Relaxed point defects in AgLiY2Te4 (P21)

Each is one defect in a periodic cell, named by the atoms that it adds and removes. Nearby atoms may have rearranged, and its site needn't be the most stable one. Unless it was free, the lattice is the bulk crystal's, which may come from another functional.

One Te vacancy (Ag8Li8Te31Y16), relaxed in r2SCAN+rVV10:
63
Lattice="-7.1911 0 -8.9344 7.2342 0 -8.944 0 -14.6489 0" pbc="T T T"
Y -1.59 -12.903 -15.697
Te -0.518 -3.286 -15.723
Te 0.633 -10.755 -15.639
Y 1.548 -5.582 -15.581
Ag -2.096 -5.38 -14.661
Li 1.547 -1.847 -14.492
Te 0.066 -14.302 -13.512
Y -2.087 -1.869 -13.461
Te -3.085 -11.419 -13.366
Y 2.05 -9.217 -13.394
Te -0.037 -6.971 -13.361
Te 3.014 -4.056 -13.38
Li -1.561 -9.208 -12.582
Ag 2.065 -12.677 -12.137
Y -1.428 -12.966 -11.296
Te 3.485 -0.458 -11.251
Te 3.642 -7.763 -11.164
Te -0.495 -3.263 -11.244
Te -3.633 -0.375 -11.226
Te 0.441 -10.566 -11.085
Te -3.551 -7.813 -11.08
Y 1.534 -5.555 -11.112
Ag -4.103 -11.657 -10.632
Ag -2.125 -5.352 -10.207
Ag 5.112 -5.371 -10.24
Li -5.709 -1.781 -9.928
Li 1.508 -1.876 -9.818
Te 7.187 -14.27 -8.954
Te 0.032 -14.238 -8.965
Te 4.164 -11.353 -8.98
Y 5.119 -1.857 -9.027
Y -2.101 -1.839 -9.029
Y -5.255 -9.192 -8.903
Y 2.072 -9.152 -8.887
Te 7.121 -6.957 -8.873
Te -0.052 -6.933 -8.885
Te 3.015 -4.08 -8.865
Te -4.226 -4.03 -8.863
Li -1.631 -9.244 -8.436
Ag -4.193 -12.123 -7.983
Li 5.717 -9.228 -7.881
Ag 2.073 -12.638 -7.579
Te -0.526 -3.264 -6.789
Te 3.495 -0.453 -6.762
Te -3.679 -0.307 -6.836
Te 0.363 -10.515 -6.717
Te -3.556 -7.832 -6.715
Y -1.429 -12.959 -6.643
Te 3.632 -7.772 -6.625
Y 1.514 -5.554 -6.618
Ag -2.133 -5.411 -5.788
Li 1.482 -1.863 -5.361
Te -3.056 -11.401 -4.551
Y -2.127 -1.841 -4.584
Te 0.014 -14.307 -4.426
Y 2.009 -9.215 -4.41
Te -0.067 -6.947 -4.401
Te 2.998 -4.069 -4.369
Li -1.582 -9.17 -3.588
Y -1.613 -12.937 -2.259
Te -0.543 -3.262 -2.34
Te 0.435 -10.618 -2.192
Y 1.493 -5.561 -2.14
